Relaxed point defects in S5GaIn3Se (P3m1)

Each is one defect in a periodic cell, named by the atoms that it adds and removes. Nearby atoms may have rearranged, and its site needn't be the most stable one. Unless it was free, the lattice is the bulk crystal's, which may come from another functional.

One In vacancy (Ga7In20S35Se7, charge +1), loosely relaxed in r2SCAN+rVV10:
69
Lattice="7.6074 6.5882 0 9.5092 -3.2941 0 3.8037 0 -18.1294" pbc="T T T"
Ga 11.379 2.262 -17.404
Ga 19.023 2.28 -17.396
Ga 9.456 -1.017 -17.274
Ga 15.192 2.215 -17.338
Ga 13.271 -1.031 -17.168
Ga 7.581 2.268 -17.194
Ga 13.291 5.506 -17.203
S 11.168 2.337 -15.193
S 19.14 2.363 -15.166
S 15.158 2.192 -15.103
S 9.463 -1.027 -15.049
S 7.392 2.241 -14.978
S 13.321 5.583 -15.014
S 13.38 -1.048 -14.936
In 17.32 1.231 -13.856
In 12.95 1.198 -13.841
In 11.425 -2.086 -13.48
In 9.269 1.161 -13.463
In 11.495 4.45 -13.473
In 15.149 4.395 -13.548
S 5.672 1.025 -12.501
S 13.326 3.131 -12.281
S 17.128 3.252 -12.32
S 9.438 3.396 -12.274
S 11.279 0.097 -12.238
S 7.386 -0.056 -11.971
S 3.95 -0.008 -11.964
S 9.516 -1.115 -9.263
S 13.336 -1.093 -9.263
S 7.622 2.191 -9.262
S 11.418 2.193 -9.269
S 15.231 2.177 -9.275
S 5.721 -1.124 -9.204
S 9.53 5.487 -9.247
In 11.429 -2.189 -8.04
In 5.719 1.101 -8.033
In 9.523 1.09 -8.048
In 13.319 1.105 -8.046
In 7.615 4.389 -8.046
In 11.411 4.371 -8.01
In 15.241 4.364 -8.014
Se 3.887 0.035 -6.111
Se 7.696 0.03 -6.106
Se 11.495 0.029 -6.135
Se 5.792 3.315 -6.112
Se 9.602 3.326 -6.11
Se 13.408 3.316 -6.113
Se 17.2 3.318 -6.121
In 3.848 2.217 -4.252
In 5.75 -1.073 -4.239
In 9.55 -1.075 -4.238
In 7.635 2.22 -4.237
In 11.44 2.221 -4.244
In 15.256 2.219 -4.24
In 9.547 5.519 -4.233
S 7.646 -2.171 -2.992
S 1.941 1.134 -2.999
S 5.739 1.123 -2.983
S 9.538 1.13 -2.994
S 13.34 1.131 -3.007
S 7.643 4.424 -2.985
S 11.447 4.424 -2.998
S 9.5 3.338 -0.096
S 5.635 3.356 -0.105
S 13.278 3.364 -0.068
S 9.538 -3.204 -0.044
S 7.588 0.024 -0.047
S 11.369 0.014 -0.035
S 3.764 0.07 -0.007

One In vacancy (Ga7In20S35Se7, charge +3), loosely relaxed in r2SCAN+rVV10:
69
Lattice="7.6074 6.5882 0 9.5092 -3.2941 0 3.8037 0 -18.1294" pbc="T T T"
S 13.316 -3.23 -18.1
S 7.596 0.109 -18.064
S 11.413 0.149 -18.096
S 15.234 0.131 -18.077
S 13.318 3.409 -18.084
S 17.11 3.4 -18.07
S 9.532 3.384 -18.04
Ga 13.319 -0.993 -17.278
Ga 9.519 -0.977 -17.192
Ga 15.2 2.331 -17.162
Ga 19.018 2.307 -17.157
Ga 7.613 2.31 -17.15
Ga 11.438 2.333 -17.142
Ga 13.315 5.596 -17.139
S 13.331 -1.179 -15.069
S 9.546 -0.933 -14.976
S 7.625 2.324 -14.942
S 18.991 2.325 -14.939
S 11.492 2.38 -14.897
S 15.18 2.356 -14.924
S 13.317 5.58 -14.892
In 13.342 0.939 -13.724
In 17.123 1.235 -13.36
In 9.577 1.275 -13.371
In 15.27 4.607 -13.395
In 11.358 -2.045 -13.327
In 5.779 1.239 -13.312
In 11.363 4.625 -13.309
S 15.168 0.205 -12.155
S 3.796 0.227 -12.092
S 7.707 0.173 -12.086
S 11.523 0.206 -12.147
S 17.06 3.44 -12.09
S 9.515 3.45 -12.066
S 13.325 3.686 -11.656
S 13.396 5.131 -10.136
S 9.452 5.577 -9.475
S 9.773 -1.07 -9.376
S 7.373 2.182 -9.425
S 13.502 -1.111 -9.336
S 11.21 2.174 -9.259
S 15.182 2.024 -9.122
In 15.327 4.408 -8.552
In 11.487 4.509 -8.533
In 9.251 1.042 -8.112
In 13.102 1.089 -8.08
Se 5.694 1.377 -8.116
In 7.765 4.366 -8.109
In 11.553 -2.271 -8.023
Se 7.672 -0.536 -6.451
Se 3.824 -0.537 -6.413
Se 9.083 2.949 -6.2
Se 11.76 -0.366 -6.139
Se 17.096 2.96 -6.067
Se 13.241 2.823 -5.937
In 5.664 -1.201 -4.517
In 9.437 -1.204 -4.443
In 9.475 5.47 -4.353
In 7.708 2.28 -4.069
In 15.198 2.293 -4.079
In 11.537 2.243 -3.977
In 3.617 2.286 -3.947
S 5.683 1.094 -3.396
S 9.584 0.979 -3.118
S 11.256 -2.268 -3.007
S 7.519 -2.045 -3.02
S 11.375 4.515 -3.023
S 7.596 4.428 -2.909
S 13.402 1.099 -2.717

One In vacancy (Ga7In20S35Se7, charge -1, atomic moments summing to 1.3 μB), loosely relaxed in r2SCAN+rVV10:
69
Lattice="7.6074 6.5882 0 9.5092 -3.2941 0 3.8037 0 -18.1294" pbc="T T T"
Ga 9.492 -1.106 -17.328
Ga 13.297 -1.097 -17.321
Ga 7.592 2.196 -17.335
Ga 11.39 2.194 -17.325
Ga 15.201 2.191 -17.321
Ga 19.008 2.194 -17.323
Ga 13.298 5.488 -17.321
S 9.498 -1.112 -15.121
S 13.3 -1.104 -15.113
S 7.595 2.189 -15.126
S 11.399 2.184 -15.118
S 15.205 2.184 -15.114
S 9.503 5.483 -15.116
S 13.299 5.479 -15.116
In 11.403 -2.202 -13.483
In 5.698 1.086 -13.491
In 9.499 1.091 -13.497
In 13.306 1.089 -13.482
In 17.108 1.088 -13.484
In 11.399 4.383 -13.489
In 15.205 4.382 -13.488
S 3.796 -0.006 -12.239
S 7.602 -0.006 -12.246
S 11.399 -0.001 -12.24
S 15.209 -0.013 -12.239
S 9.499 3.286 -12.241
S 13.303 3.29 -12.245
S 17.108 3.289 -12.243
S 9.521 -1.108 -9.256
S 15.21 2.197 -9.271
S 5.721 -1.098 -9.227
S 13.322 -1.125 -9.213
S 7.674 2.122 -9.22
S 11.438 2.274 -9.211
S 9.468 5.456 -9.211
In 11.404 -2.222 -8.003
In 5.728 1.084 -7.988
In 9.594 1.07 -7.984
In 13.316 1.103 -8.003
In 7.565 4.328 -8.023
In 15.233 4.375 -8.025
In 11.411 4.461 -7.933
Se 11.361 0.104 -6.154
Se 5.783 3.398 -6.176
Se 3.805 -0.042 -6.149
Se 7.551 0.028 -6.06
Se 13.391 3.307 -6.078
Se 17.135 3.397 -6.091
Se 9.508 3.334 -6.009
In 7.546 2.233 -4.254
In 9.587 -1.111 -4.243
In 5.72 -1.02 -4.204
In 11.43 2.151 -4.231
In 15.155 2.152 -4.212
In 9.58 5.527 -4.242
S 7.642 -2.194 -2.986
S 13.294 0.942 -3.02
S 2.013 1.137 -2.988
S 9.456 1.096 -3.002
S 5.606 1.192 -3.001
S 11.465 4.371 -2.977
S 7.627 4.452 -2.987
S 3.789 -0.014 -0.112
S 7.586 -0.009 -0.114
S 11.392 -0.005 -0.11
S 5.695 3.292 -0.113
S 9.494 3.286 -0.105
S 13.301 3.274 -0.113
S 17.11 3.293 -0.109

One In vacancy (Ga7In20S35Se7, charge -3), relaxed in r2SCAN+rVV10:
69
Lattice="7.6074 6.5882 0 9.5092 -3.2941 0 3.8037 0 -18.1294" pbc="T T T"
Ga 9.483 -1.096 -17.422
Ga 13.282 -1.097 -17.42
Ga 7.585 2.195 -17.449
Ga 11.378 2.194 -17.433
Ga 15.2 2.191 -17.42
Ga 18.995 2.198 -17.418
Ga 13.291 5.501 -17.427
S 9.496 -1.109 -15.198
S 13.298 -1.11 -15.194
S 7.59 2.187 -15.22
S 11.394 2.185 -15.208
S 15.197 2.183 -15.197
S 18.995 2.184 -15.195
S 13.295 5.477 -15.203
In 11.394 -2.209 -13.559
In 5.689 1.082 -13.578
In 9.491 1.087 -13.584
In 13.297 1.084 -13.562
In 17.099 1.084 -13.567
In 11.389 4.379 -13.572
In 15.2 4.378 -13.565
S 3.788 -0.013 -12.314
S 7.592 -0.007 -12.325
S 11.391 -0.005 -12.315
S 15.202 -0.016 -12.316
S 9.49 3.279 -12.32
S 13.292 3.287 -12.321
S 17.098 3.283 -12.311
S 5.735 -1.086 -9.173
S 9.526 -1.142 -9.153
S 13.346 -1.107 -9.167
S 15.203 2.187 -9.206
S 7.701 2.11 -9.136
S 11.447 2.256 -9.122
S 9.453 5.453 -9.115
In 11.443 -2.203 -7.893
In 5.734 1.092 -7.875
In 9.61 1.054 -7.867
In 13.328 1.091 -7.883
In 7.556 4.324 -7.932
In 15.215 4.36 -7.927
In 11.43 4.46 -7.841
Se 3.782 -0.011 -6.097
Se 11.373 0.046 -6.103
Se 13.348 3.35 -6.051
Se 5.805 3.37 -6.138
Se 7.566 0.003 -6
Se 17.058 3.356 -5.968
Se 9.511 3.302 -5.903
In 9.638 -1.144 -4.081
In 5.752 -0.956 -4.079
In 7.557 2.176 -4.113
In 11.473 2.161 -4.138
In 15.181 2.176 -4.094
In 9.544 5.584 -4.108
S 13.322 1.051 -2.98
S 7.639 -2.17 -2.895
S 1.998 1.129 -2.901
S 9.531 1.102 -2.905
S 5.651 1.196 -2.93
S 7.629 4.401 -2.895
S 11.454 4.414 -2.936
S 3.784 -0.009 -0.213
S 7.585 -0.005 -0.204
S 11.385 -0.004 -0.2
S 5.684 3.297 -0.207
S 9.494 3.29 -0.182
S 13.293 3.293 -0.196
S 17.093 3.291 -0.196

One In vacancy (Ga7In20S35Se7, charge +2, atomic moments summing to 0.7 μB), loosely relaxed in r2SCAN+rVV10:
69
Lattice="7.6074 6.5882 0 9.5092 -3.2941 0 3.8037 0 -18.1294" pbc="T T T"
Ga 15.191 2.211 -17.357
Ga 11.375 2.263 -17.432
Ga 19.03 2.282 -17.383
Ga 9.451 -1.012 -17.288
Ga 13.274 -1.034 -17.174
Ga 7.581 2.27 -17.197
Ga 13.294 5.511 -17.22
S 11.2 2.307 -15.202
S 15.162 2.152 -15.11
S 19.161 2.359 -15.135
S 9.403 -1.01 -15.045
S 7.421 2.256 -14.963
S 13.313 5.544 -15.007
S 13.356 -1.069 -14.926
In 12.972 1.175 -13.814
In 17.328 1.239 -13.832
In 15.146 4.295 -13.589
In 11.34 -2.047 -13.54
In 9.323 1.198 -13.49
In 11.489 4.365 -13.499
S 5.677 0.91 -12.594
S 13.329 3.122 -12.257
S 17.12 3.264 -12.302
S 11.272 0.094 -12.229
S 9.448 3.407 -12.247
S 7.36 -0.072 -11.993
S 3.989 -0.023 -11.975
S 9.505 -1.096 -9.27
S 13.342 -1.084 -9.257
S 7.615 2.202 -9.252
S 11.417 2.205 -9.257
S 15.233 2.185 -9.271
S 5.724 -1.108 -9.194
S 9.542 5.507 -9.25
In 11.422 -2.17 -8.037
In 5.718 1.111 -7.999
In 9.522 1.101 -8.028
In 13.32 1.118 -8.034
In 7.62 4.405 -8.039
In 11.411 4.383 -7.995
In 15.245 4.371 -8.001
Se 3.891 0.022 -6.104
Se 7.698 0.024 -6.106
Se 11.492 0.021 -6.134
Se 5.789 3.312 -6.108
Se 9.594 3.326 -6.11
Se 13.406 3.313 -6.112
Se 17.206 3.317 -6.133
In 3.849 2.232 -4.25
In 5.746 -1.057 -4.235
In 9.553 -1.058 -4.24
In 7.634 2.233 -4.238
In 11.444 2.237 -4.244
In 15.248 2.231 -4.242
In 9.546 5.531 -4.232
S 7.647 -2.158 -2.999
S 11.45 -2.147 -3.001
S 5.739 1.139 -2.977
S 9.541 1.146 -2.995
S 13.336 1.142 -3
S 7.637 4.439 -2.987
S 11.446 4.436 -2.994
S 9.502 3.345 -0.096
S 5.632 3.365 -0.097
S 9.537 -3.208 -0.039
S 7.587 0.02 -0.043
S 11.369 0.006 -0.035
S 3.762 0.078 -0.012
S 13.284 3.365 -0.05

One In vacancy (Ga7In20S35Se7, charge +4, atomic moments summing to 0.7 μB), relaxed in r2SCAN+rVV10:
69
Lattice="7.6074 6.5882 0 9.5092 -3.2941 0 3.8037 0 -18.1294" pbc="T T T"
S 13.316 -3.221 -18.066
S 7.589 0.117 -18.027
S 15.224 0.132 -18.042
S 11.399 0.155 -18.045
S 9.531 3.397 -17.998
S 13.309 3.419 -18.045
S 17.112 3.411 -18.021
Ga 13.309 -0.989 -17.24
Ga 9.504 -0.965 -17.146
Ga 7.606 2.318 -17.12
Ga 11.431 2.339 -17.1
Ga 15.195 2.336 -17.135
Ga 19.023 2.319 -17.121
Ga 13.31 5.605 -17.103
S 13.317 -1.193 -15.028
S 9.553 -0.932 -14.922
S 7.631 2.322 -14.905
S 15.176 2.346 -14.892
S 18.987 2.336 -14.892
S 11.484 2.378 -14.848
S 13.313 5.57 -14.845
In 13.334 0.931 -13.695
In 15.287 4.582 -13.384
In 11.358 -2.057 -13.26
In 5.776 1.238 -13.315
In 17.119 1.225 -13.329
In 9.575 1.259 -13.328
In 11.336 4.61 -13.297
S 7.684 0.153 -12.051
S 11.528 0.195 -12.098
S 15.164 0.195 -12.128
S 3.821 0.204 -12.043
S 9.508 3.433 -12.026
S 17.055 3.421 -12.044
S 13.337 3.711 -11.613
S 13.44 5.083 -10.071
S 7.398 2.147 -9.574
S 13.471 -1.142 -9.456
S 9.462 5.562 -9.515
S 9.763 -1.106 -9.398
S 11.24 2.142 -9.282
S 15.159 2.007 -9.174
In 11.464 4.475 -8.549
In 15.4 4.349 -8.417
Se 5.693 1.339 -8.349
In 9.257 1.025 -8.175
In 7.74 4.35 -8.201
In 13.126 1.073 -8.087
In 11.534 -2.298 -8.017
Se 3.869 -0.515 -6.466
Se 7.65 -0.438 -6.467
Se 9.024 2.994 -6.291
Se 11.845 -0.334 -6.192
Se 17.089 3.066 -6.18
Se 13.247 2.87 -5.925
In 5.649 -1.201 -4.489
In 9.417 -1.2 -4.485
In 9.497 5.476 -4.473
In 7.699 2.277 -4.126
In 15.178 2.309 -4.062
In 3.632 2.3 -3.954
In 11.56 2.255 -3.94
S 5.689 1.104 -3.403
S 9.586 0.99 -3.182
S 11.247 -2.266 -3.097
S 7.528 -2.026 -3.028
S 7.624 4.456 -3.012
S 11.343 4.539 -3.038
S 13.403 1.101 -2.692

One In vacancy (Ga7In20S35Se7, charge -2, atomic moments summing to 0.6 μB), relaxed in r2SCAN+rVV10:
69
Lattice="7.6074 6.5882 0 9.5092 -3.2941 0 3.8037 0 -18.1294" pbc="T T T"
Ga 9.489 -1.099 -17.359
Ga 13.298 -1.091 -17.36
Ga 7.588 2.196 -17.389
Ga 11.389 2.197 -17.37
Ga 15.207 2.196 -17.376
Ga 18.998 2.197 -17.375
Ga 13.3 5.495 -17.365
S 7.593 2.188 -15.171
S 11.398 2.186 -15.156
S 15.202 2.187 -15.161
S 19.005 2.189 -15.16
S 13.3 5.48 -15.151
S 9.498 -1.107 -15.145
S 13.298 -1.105 -15.145
In 11.397 -2.204 -13.512
In 5.693 1.088 -13.526
In 9.495 1.09 -13.53
In 13.302 1.088 -13.516
In 17.104 1.087 -13.532
In 11.396 4.383 -13.526
In 15.202 4.381 -13.519
S 3.791 -0.009 -12.272
S 7.594 -0.005 -12.28
S 11.396 0 -12.269
S 15.208 -0.008 -12.274
S 9.495 3.287 -12.28
S 13.299 3.289 -12.277
S 17.102 3.281 -12.275
S 5.722 -1.096 -9.215
S 9.512 -1.132 -9.215
S 13.325 -1.115 -9.186
S 7.689 2.122 -9.182
S 15.211 2.183 -9.232
S 9.454 5.447 -9.18
S 11.449 2.257 -9.148
In 11.41 -2.223 -7.952
In 7.569 4.326 -7.969
In 15.21 4.365 -7.984
In 9.596 1.046 -7.936
In 5.734 1.088 -7.943
In 13.33 1.091 -7.942
In 11.413 4.466 -7.891
Se 5.798 3.39 -6.155
Se 3.8 -0.022 -6.132
Se 11.361 0.081 -6.13
Se 13.383 3.339 -6.056
Se 7.561 0.032 -6.044
Se 9.515 3.319 -5.953
Se 17.117 3.388 -6.043
In 9.655 -1.1 -4.209
In 5.76 -1.026 -4.166
In 7.505 2.198 -4.194
In 9.552 5.527 -4.215
In 11.439 2.152 -4.138
In 15.132 2.157 -4.119
S 7.705 -2.168 -2.956
S 13.281 1.027 -2.977
S 2.051 1.117 -2.98
S 5.581 1.148 -2.984
S 11.454 4.407 -2.968
S 9.454 1.094 -2.948
S 7.618 4.417 -2.948
S 3.789 -0.011 -0.153
S 11.391 -0.004 -0.159
S 5.691 3.294 -0.16
S 13.301 3.298 -0.157
S 7.589 -0.007 -0.139
S 9.495 3.292 -0.144
S 17.109 3.295 -0.141

One Ga vacancy (Ga6In21S35Se7, charge -2, atomic moments summing to 0.6 μB), loosely relaxed in r2SCAN+rVV10:
69
Lattice="7.6074 6.5882 0 9.5092 -3.2941 0 3.8037 0 -18.1294" pbc="T T T"
S 7.51 0.002 -18.088
S 15.253 0.038 -18.112
S 13.342 3.227 -18.084
S 9.485 3.303 -18.107
S 17.141 3.353 -18.084
Ga 9.506 -0.977 -17.27
Ga 11.368 2.119 -17.279
Ga 15.282 2.12 -17.26
Ga 19.087 2.225 -17.275
Ga 7.529 2.269 -17.273
Ga 13.195 5.456 -17.26
S 9.486 -1.078 -15.023
S 7.612 2.203 -15.026
S 11.417 2.202 -15.034
S 15.258 2.213 -15.015
S 9.52 5.47 -15.027
S 13.31 5.462 -15.016
S 13.314 -1.098 -14.922
In 11.418 -2.217 -13.496
In 5.707 1.106 -13.476
In 9.51 1.107 -13.466
In 13.344 1.108 -13.493
In 11.432 4.377 -13.45
In 17.146 1.105 -13.449
In 15.224 4.403 -13.446
S 3.809 -0.007 -12.157
S 7.614 0.017 -12.167
S 11.434 -0.004 -12.187
S 15.238 0.013 -12.155
S 13.331 3.278 -12.161
S 17.143 3.309 -12.166
S 9.532 3.29 -12.15
S 5.699 -1.122 -9.316
S 9.51 -1.124 -9.305
S 13.313 -1.126 -9.318
S 7.608 2.171 -9.319
S 11.415 2.164 -9.318
S 15.216 2.176 -9.323
S 9.507 5.462 -9.31
In 11.412 -2.225 -8.101
In 5.704 1.073 -8.106
In 9.508 1.076 -8.104
In 13.317 1.069 -8.106
In 7.599 4.364 -8.103
In 11.408 4.36 -8.099
In 15.207 4.364 -8.104
Se 3.787 0.023 -6.176
Se 7.595 0.028 -6.169
Se 11.406 0.021 -6.172
Se 5.706 3.324 -6.199
Se 9.516 3.318 -6.179
Se 13.306 3.325 -6.181
Se 17.1 3.33 -6.165
In 5.714 -1.094 -4.279
In 9.515 -1.102 -4.258
In 3.795 2.2 -4.293
In 7.609 2.186 -4.288
In 11.417 2.2 -4.282
In 15.227 2.202 -4.284
In 9.518 5.499 -4.276
S 5.69 1.111 -3.057
S 13.326 1.109 -3.06
S 7.616 4.382 -3.062
S 7.605 -2.194 -3.038
S 11.419 -2.19 -3.033
S 9.514 1.105 -3.048
S 11.417 4.399 -3.044
S 7.481 0.054 -0.029
S 7.602 6.501 -0.002

One Se vacancy (Ga7In21S35Se6, charge +2), loosely relaxed in r2SCAN+rVV10:
69
Lattice="7.6074 6.5882 0 9.5092 -3.2941 0 3.8037 0 -18.1294" pbc="T T T"
Ga 9.513 -1.067 -17.224
Ga 13.32 -1.077 -17.228
Ga 7.603 2.219 -17.224
Ga 11.415 2.223 -17.229
Ga 15.213 2.22 -17.237
Ga 19.015 2.226 -17.244
Ga 13.316 5.51 -17.224
S 9.519 -1.07 -15.022
S 13.329 -1.071 -15.026
S 7.62 2.217 -15.021
S 11.423 2.215 -15.025
S 15.223 2.219 -15.032
S 19.025 2.215 -15.04
S 13.326 5.512 -15.023
In 11.428 -2.179 -13.447
In 5.717 1.131 -13.428
In 9.525 1.122 -13.407
In 13.33 1.126 -13.413
In 17.128 1.123 -13.428
In 11.429 4.417 -13.438
In 15.232 4.423 -13.428
S 3.815 0.031 -12.177
S 7.61 0.035 -12.158
S 11.429 0.012 -12.162
S 15.23 0.032 -12.152
S 9.528 3.33 -12.162
S 13.331 3.331 -12.16
S 17.134 3.325 -12.172
S 11.46 2.04 -9.479
S 9.336 -1.061 -9.406
S 15.236 2.209 -9.393
S 9.509 5.558 -9.424
S 5.576 -1.059 -9.327
S 13.312 -1.124 -9.274
S 7.65 2.213 -9.277
In 11.308 4.224 -8.413
In 11.259 -2.11 -8.29
In 15.087 4.403 -8.196
In 7.637 4.46 -8.226
In 5.758 1.12 -8.131
In 9.589 1.089 -8.133
In 13.391 1.105 -8.148
Se 13.392 3.057 -6.252
Se 9.628 3.19 -6.26
Se 11.201 -0.257 -6.217
Se 17.257 3.003 -6.203
Se 7.281 -0.232 -6.131
Se 5.503 2.933 -6.061
In 11.421 2.234 -4.4
In 7.571 2.198 -4.303
In 15.203 2.231 -4.34
In 9.578 -1.019 -4.215
In 9.365 5.471 -4.234
In 5.881 -1.022 -4.013
In 3.903 2.303 -3.979
S 11.423 4.499 -3.241
S 1.975 1.089 -3.053
S 9.527 1.198 -3.083
S 7.764 -2.229 -2.981
S 13.273 1.262 -2.995
S 7.527 4.37 -3.027
S 5.787 1.144 -2.827
S 9.523 -3.278 -0.026
S 3.804 0.016 -0.022
S 7.619 0.014 -0.018
S 11.414 0.014 -0.036
S 5.701 3.315 -0.019
S 9.513 3.316 -0.038
S 13.309 3.328 -0.034

One Se vacancy (Ga7In21S35Se6, charge +1, atomic moments summing to 0.6 μB), relaxed in r2SCAN+rVV10:
69
Lattice="7.6074 6.5882 0 9.5092 -3.2941 0 3.8037 0 -18.1294" pbc="T T T"
Ga 13.304 -1.094 -17.25
Ga 19.012 2.2 -17.252
Ga 9.503 -1.089 -17.234
Ga 7.598 2.197 -17.234
Ga 11.404 2.197 -17.239
Ga 15.206 2.197 -17.244
Ga 13.307 5.489 -17.241
S 9.504 -1.101 -15.031
S 13.305 -1.1 -15.047
S 7.604 2.187 -15.031
S 11.408 2.184 -15.035
S 15.208 2.184 -15.039
S 9.5 5.478 -15.048
S 13.313 5.476 -15.039
In 11.406 -2.211 -13.444
In 5.697 1.092 -13.442
In 9.509 1.087 -13.414
In 13.308 1.09 -13.419
In 17.108 1.087 -13.419
In 11.412 4.385 -13.44
In 15.211 4.379 -13.422
S 3.797 -0.005 -12.189
S 7.594 -0.004 -12.174
S 11.412 -0.022 -12.166
S 15.204 -0.013 -12.164
S 9.514 3.294 -12.177
S 13.308 3.289 -12.161
S 17.114 3.287 -12.169
S 9.395 -1.105 -9.362
S 7.699 2.253 -9.389
S 9.519 5.514 -9.37
S 5.635 -1.097 -9.344
S 11.421 2.082 -9.35
S 15.205 2.128 -9.292
S 13.312 -1.192 -9.214
In 11.281 -2.188 -8.188
In 5.853 1.12 -8.245
In 11.37 4.281 -8.249
In 15.134 4.341 -8.153
In 13.314 1.039 -8.067
In 9.501 1.056 -8.11
In 7.654 4.41 -8.105
Se 11.404 -0.003 -6.165
Se 7.492 0.149 -6.235
Se 17.257 3.339 -6.15
Se 9.597 3.503 -6.205
Se 13.339 3.491 -6.182
Se 5.637 3.293 -6.124
In 9.591 -1.111 -4.29
In 7.585 2.154 -4.3
In 11.388 2.219 -4.327
In 15.232 2.215 -4.315
In 5.827 -1.166 -4.198
In 3.84 2.363 -4.175
In 9.412 5.424 -4.198
S 2.008 1.076 -3.089
S 5.67 1.065 -3.075
S 9.505 1.101 -3.077
S 11.42 4.435 -3.083
S 7.726 -2.204 -2.998
S 13.311 1.235 -2.997
S 7.544 4.329 -3.008
S 3.798 -0.004 -0.027
S 7.598 -0.001 -0.043
S 11.408 -0.007 -0.042
S 5.696 3.286 -0.036
S 9.502 3.289 -0.038
S 13.305 3.3 -0.032
S 17.118 3.29 -0.043

One S vacancy (Ga7In21S34Se7, charge +2), loosely relaxed in r2SCAN+rVV10:
69
Lattice="7.6074 6.5882 0 9.5092 -3.2941 0 3.8037 0 -18.1294" pbc="T T T"
Ga 9.484 -1.091 -17.373
Ga 7.608 2.206 -17.37
Ga 11.402 2.186 -17.371
Ga 13.298 -1.121 -17.318
Ga 19.023 2.21 -17.32
Ga 13.276 5.509 -17.316
Ga 15.199 2.195 -17.223
S 13.31 -1.161 -15.053
S 9.309 -1.002 -15.146
S 11.426 1.99 -15.142
S 7.771 2.31 -15.141
S 9.548 5.523 -15.058
S 13.237 5.516 -15.052
S 15.207 2.197 -14.992
In 11.156 -2.047 -13.829
In 5.942 1.239 -13.819
In 11.407 4.108 -13.817
In 17.104 1.144 -13.355
In 9.499 1.107 -13.256
In 13.346 1.086 -13.342
In 15.185 4.368 -13.347
S 11.429 -0.118 -12.211
S 15.225 -0.121 -12.201
S 7.475 0.038 -12.211
S 13.21 3.349 -12.197
S 9.596 3.395 -12.206
S 17.216 3.372 -12.2
S 11.413 2.167 -9.252
S 15.219 2.178 -9.27
S 5.696 -1.106 -9.236
S 9.495 -1.104 -9.236
S 13.317 -1.129 -9.238
S 7.626 2.187 -9.238
S 9.532 5.485 -9.243
In 11.4 -2.202 -8.015
In 5.717 1.088 -8.011
In 9.517 1.088 -8.005
In 13.317 1.083 -8.03
In 7.612 4.392 -8.035
In 11.412 4.363 -8.011
In 15.205 4.371 -8.018
Se 3.817 -0.013 -6.088
Se 7.611 -0.008 -6.094
Se 11.42 -0.012 -6.106
Se 5.723 3.285 -6.115
Se 9.538 3.281 -6.103
Se 13.34 3.274 -6.123
Se 17.128 3.278 -6.119
In 5.719 -1.079 -4.235
In 9.522 -1.082 -4.242
In 3.817 2.211 -4.249
In 7.614 2.21 -4.242
In 11.422 2.21 -4.24
In 15.228 2.204 -4.247
In 9.527 5.508 -4.238
S 7.62 -2.186 -2.995
S 11.42 -2.172 -2.99
S 5.711 1.119 -2.975
S 9.514 1.119 -2.988
S 13.323 1.117 -2.991
S 7.624 4.411 -2.992
S 11.428 4.408 -2.986
S 3.757 0.003 -0.109
S 7.607 -0.031 -0.111
S 5.715 3.315 -0.111
S 17.101 3.292 -0.107
S 11.385 0.012 -0.043
S 9.519 3.301 -0.042
S 13.29 3.269 -0.044

One interstitial In atom (Ga7In22S35Se7, charge +1), loosely relaxed in r2SCAN+rVV10:
71
Lattice="7.6074 6.5882 0 9.5092 -3.2941 0 3.8037 0 -18.1294" pbc="T T T"
S 7.605 -0.016 -17.686
Ga 13.342 -1.125 -17.22
Ga 11.368 2.139 -17.217
Ga 15.175 2.212 -17.218
Ga 18.997 2.179 -17.233
Ga 9.689 -1.228 -17.111
Ga 7.593 2.398 -17.1
Ga 13.101 5.356 -17.122
S 13.312 -1.149 -15.028
S 11.382 2.148 -15.022
S 15.207 2.17 -15.025
S 9.491 5.449 -15.036
S 13.29 5.444 -14.958
S 9.514 -1.152 -14.946
S 7.6 2.176 -14.94
In 11.392 -2.245 -13.374
In 17.102 1.046 -13.36
In 13.302 1.051 -13.422
In 11.401 4.352 -13.383
In 5.671 1.073 -13.334
In 9.524 1.062 -13.322
In 15.197 4.318 -13.324
S 3.773 -0.041 -12.138
S 7.592 -0.041 -12.146
S 11.428 -0.045 -12.134
S 15.179 -0.02 -12.129
S 13.283 3.227 -12.134
S 17.11 3.232 -12.12
S 9.514 3.272 -12.125
S 9.465 -1.166 -9.381
S 5.677 -1.111 -9.42
S 13.265 -1.139 -9.372
S 11.402 2.147 -9.392
S 7.564 2.207 -9.383
S 9.516 5.481 -9.375
S 15.203 2.137 -9.345
In 9.474 1.054 -8.281
In 5.675 1.072 -8.218
In 11.42 4.35 -8.214
In 15.156 4.351 -8.186
In 11.382 -2.228 -8.138
In 13.302 1.046 -8.144
In 7.64 4.393 -8.142
Se 11.435 0.033 -6.26
Se 7.635 0.144 -6.256
Se 9.581 3.366 -6.265
Se 13.361 3.381 -6.272
Se 3.864 0.091 -6.224
Se 5.783 3.384 -6.184
Se 17.13 3.361 -6.202
In 5.808 -1.078 -4.566
In 3.873 2.347 -4.578
In 9.459 5.52 -4.575
In 9.421 -0.965 -4.455
In 11.461 2.137 -4.463
In 7.743 2.348 -4.466
In 15.259 2.254 -4.314
S 11.471 -2.135 -3.173
S 11.425 4.481 -3.163
S 7.609 -2.104 -3.09
S 13.343 1.138 -3.101
S 5.746 1.169 -3.125
S 9.532 1.18 -3.098
S 7.69 4.484 -3.077
In 3.85 0.074 -2.003
S 7.593 6.556 -0.051
S 7.618 -0.053 -0.038
S 11.417 0.005 -0.035
S 5.681 3.273 -0.04
S 9.459 3.264 -0.043
S 13.301 3.277 -0.046
